Relaxed structures: P6/mmm LaGa2(10-11) on P42/mnm IrO2(110)

4 cells of LaGa2(10-11) on 5 of IrO2(110), with [2-1-1-3] along [1-10]; the film is strained by +2.4% and −1.9% in the plane and +0.0% along its normal. The learned potential PET-MAD placed the film on the substrate, for up to three pairs of terminations. DFT then relaxed up to 6 Å on each side of the interface, with the rest of the substrate held and the rest of the film rigid, and the same atoms of each slab alone.

The interface (40 Ga, 40 Ir, 20 La and 80 O atoms), relaxed in r2SCAN+rVV10:
180
Lattice="0 6.3217 0 -15.7942 0 0 0 0 38.4" pbc="T T F"
O -12.636 0.019 6.686
O -9.477 0.019 6.686
O -6.318 0.019 6.686
O -3.159 0.019 6.686
O 0 0.019 6.686
Ir -14.214 0.017 7.834
Ir -11.056 0.017 7.834
Ir -7.897 0.017 7.834
Ir -4.738 0.017 7.834
Ir -1.579 0.017 7.834
O -14.215 1.975 7.799
O -11.056 1.975 7.799
O -7.897 1.975 7.799
O -4.738 1.975 7.799
O -1.579 1.975 7.799
O -14.214 4.38 7.794
O -11.056 4.38 7.794
O -7.897 4.38 7.794
O -4.738 4.38 7.794
O -1.579 4.38 7.794
Ir -12.635 3.179 7.919
Ir -9.477 3.179 7.919
Ir -6.318 3.179 7.919
Ir -3.159 3.179 7.919
Ir 0 3.179 7.919
O -12.636 0.012 9.085
O -9.477 0.012 9.085
O -6.318 0.012 9.085
O -3.159 0.012 9.085
O -0.001 0.012 9.085
O -12.636 3.142 9.836
O -9.477 3.142 9.836
O -6.318 3.142 9.836
O -3.159 3.142 9.836
O -0.001 3.142 9.836
O -14.215 1.211 11.031
O -11.057 1.211 11.031
O -7.898 1.211 11.031
O -4.739 1.211 11.031
O -1.58 1.211 11.031
Ir -14.215 3.159 11.034
Ir -11.056 3.159 11.034
Ir -7.897 3.159 11.034
Ir -4.739 3.159 11.034
Ir -1.58 3.159 11.034
O -14.214 5.105 11.023
O -11.056 5.105 11.023
O -7.897 5.105 11.023
O -4.738 5.105 11.023
O -1.579 5.105 11.023
Ir -12.635 6.32 11.029
Ir -9.476 6.32 11.029
Ir -6.317 6.32 11.029
Ir -3.159 6.32 11.029
Ir 0 6.32 11.029
O -12.635 3.161 12.254
O -9.476 3.161 12.254
O -6.318 3.161 12.254
O -3.159 3.161 12.254
O 0 3.161 12.254
O -12.635 0 12.997
O -9.476 0 12.997
O -6.318 0 12.997
O -3.159 0 12.997
O 0 0 12.997
Ir -14.22 0.005 14.211
Ir -1.576 0.002 14.227
O -11.06 1.948 14.189
O -7.892 1.946 14.195
O -4.734 1.946 14.217
O -1.581 1.947 14.209
O -14.22 1.952 14.197
Ir -12.641 3.163 14.187
Ir -9.478 3.158 14.174
Ir -6.309 3.163 14.186
Ir -3.157 3.16 14.209
Ir -0.007 3.162 14.202
O -14.221 4.379 14.2
O -11.059 4.372 14.185
O -7.894 4.37 14.191
O -4.732 4.375 14.208
O -1.581 4.377 14.212
Ir -11.059 6.32 14.208
Ir -7.891 6.317 14.224
Ir -4.74 6.32 14.239
O -15.789 0.023 15.419
O -12.647 0.042 15.412
O -9.479 6.276 15.404
O -6.307 6.3 15.474
O -3.159 6.319 15.474
O -9.484 3.134 16.085
O -12.644 3.193 16.12
O -6.297 3.215 16.111
O -0.01 3.135 16.156
O -3.153 3.154 16.168
O -7.895 1.237 17.281
Ir -11.055 3.149 17.284
Ir -14.205 3.188 17.337
Ir -7.895 3.156 17.262
Ir -4.762 3.166 17.338
O -11.096 1.215 17.417
Ir -1.569 3.124 17.371
O -14.21 5.1 17.402
O -11 5.09 17.398
O -1.56 5.073 17.417
Ir -9.489 0.076 17.474
O -1.542 1.178 17.477
O -7.924 5.136 17.498
Ir -12.601 6.25 17.513
Ir -15.769 6.299 17.529
Ir -3.116 6.285 17.536
Ir -6.344 0.039 17.604
O -14.175 1.203 17.552
O -4.724 1.226 17.55
O -4.749 5.122 17.614
O -9.463 3.071 18.535
O -15.718 3.11 18.645
O -12.596 3.244 18.614
O -6.422 3.205 18.613
O -3.223 3.062 18.736
Ga -4.163 1.216 19.57
Ga -9.315 1.464 19.65
Ga -12.278 4.854 19.739
La -8.615 4.875 19.788
La -13.511 1.467 19.896
La -5.007 4.4 19.943
Ga -0.241 5.971 19.914
Ga -6.648 1.06 20.147
La -1.405 2.841 20.277
Ga -2.488 6.111 20.752
Ga -10.638 3.019 21.138
Ga -14.375 4.71 21.154
Ga -6.991 5.895 22.439
Ga -11.095 1.101 22.559
Ga -14.997 2.803 22.594
Ga -3.152 4.43 22.585
La -8.142 2.609 22.89
La -4.312 1.265 22.966
La -12.172 4.419 23.124
La -0.406 6.073 23.115
Ga -9.27 5.898 23.412
Ga -5.396 4.415 23.524
Ga -13.299 1.314 23.581
Ga -1.428 2.976 23.624
Ga -1.972 1.35 25.414
Ga -5.92 2.931 25.414
Ga -9.869 4.511 25.414
Ga -13.817 6.091 25.414
La -10.998 1.371 25.892
La -14.946 2.951 25.892
La -3.101 4.532 25.892
La -7.049 6.112 25.892
Ga -4.229 1.39 26.37
Ga -8.177 2.97 26.37
Ga -12.126 4.551 26.37
Ga -0.28 6.131 26.37
Ga -8.723 1.463 28.276
Ga -12.672 3.043 28.276
Ga -0.826 4.624 28.276
Ga -4.775 6.204 28.276
La -1.932 1.477 28.626
La -5.88 3.058 28.626
La -9.829 4.638 28.626
La -13.777 6.219 28.626
Ga -10.984 1.5 29.265
Ga -14.933 3.08 29.265
Ga -3.087 4.661 29.265
Ga -7.036 6.241 29.265
Ga -15.486 1.403 31.119
Ga -3.641 2.984 31.119
Ga -7.589 4.564 31.119
Ga -11.538 6.145 31.119
La -8.752 1.443 31.52
La -12.7 3.023 31.52
La -0.854 4.604 31.52
La -4.803 6.184 31.52
Ga -2.053 1.173 31.784
Ga -6.002 2.754 31.784
Ga -9.95 4.334 31.784
Ga -13.899 5.914 31.784

The strained slab of P6/mmm LaGa2(10-11) alone (40 Ga and 20 La atoms), relaxed in r2SCAN+rVV10:
60
Lattice="0 6.3217 0 -15.7942 0 0 0 0 25.6" pbc="T T F"
Ga -4.271 1.346 6.819
Ga -8.22 2.926 6.819
Ga -12.168 4.507 6.819
Ga -0.323 6.087 6.819
La -13.345 1.098 7.09
La -1.499 2.678 7.09
La -5.448 4.259 7.09
La -9.396 5.839 7.09
Ga -6.607 1.182 7.609
Ga -10.556 2.763 7.609
Ga -14.504 4.343 7.609
Ga -2.658 5.923 7.609
Ga -11.112 1.074 9.405
Ga -15.06 2.655 9.406
Ga -3.215 4.235 9.406
Ga -7.163 5.815 9.405
La -4.338 1.14 9.992
La -8.286 2.72 9.992
La -12.234 4.3 9.992
La -0.388 5.881 9.992
Ga -13.327 1.234 10.461
Ga -1.482 2.814 10.461
Ga -5.43 4.394 10.461
Ga -9.379 5.975 10.461
Ga -2.02 1.278 12.331
Ga -5.968 2.858 12.331
Ga -9.917 4.439 12.331
Ga -13.866 6.019 12.331
La -11.046 1.298 12.809
La -14.995 2.879 12.809
La -3.149 4.459 12.809
La -7.097 6.04 12.809
Ga -4.277 1.317 13.287
Ga -8.226 2.898 13.287
Ga -12.174 4.478 13.287
Ga -0.329 6.059 13.287
Ga -8.772 1.391 15.193
Ga -12.72 2.971 15.193
Ga -0.875 4.551 15.193
Ga -4.823 6.132 15.193
La -1.98 1.405 15.543
La -5.928 2.985 15.543
La -9.877 4.566 15.543
La -13.826 6.146 15.543
Ga -11.033 1.428 16.182
Ga -14.981 3.008 16.182
Ga -3.136 4.589 16.182
Ga -7.084 6.169 16.182
Ga -15.535 1.331 18.036
Ga -3.689 2.912 18.036
Ga -7.638 4.492 18.036
Ga -11.586 6.072 18.036
La -8.8 1.371 18.437
La -12.748 2.951 18.437
La -0.903 4.532 18.437
La -4.851 6.112 18.437
Ga -2.101 1.101 18.701
Ga -6.05 2.681 18.701
Ga -9.998 4.262 18.701
Ga -13.947 5.842 18.701
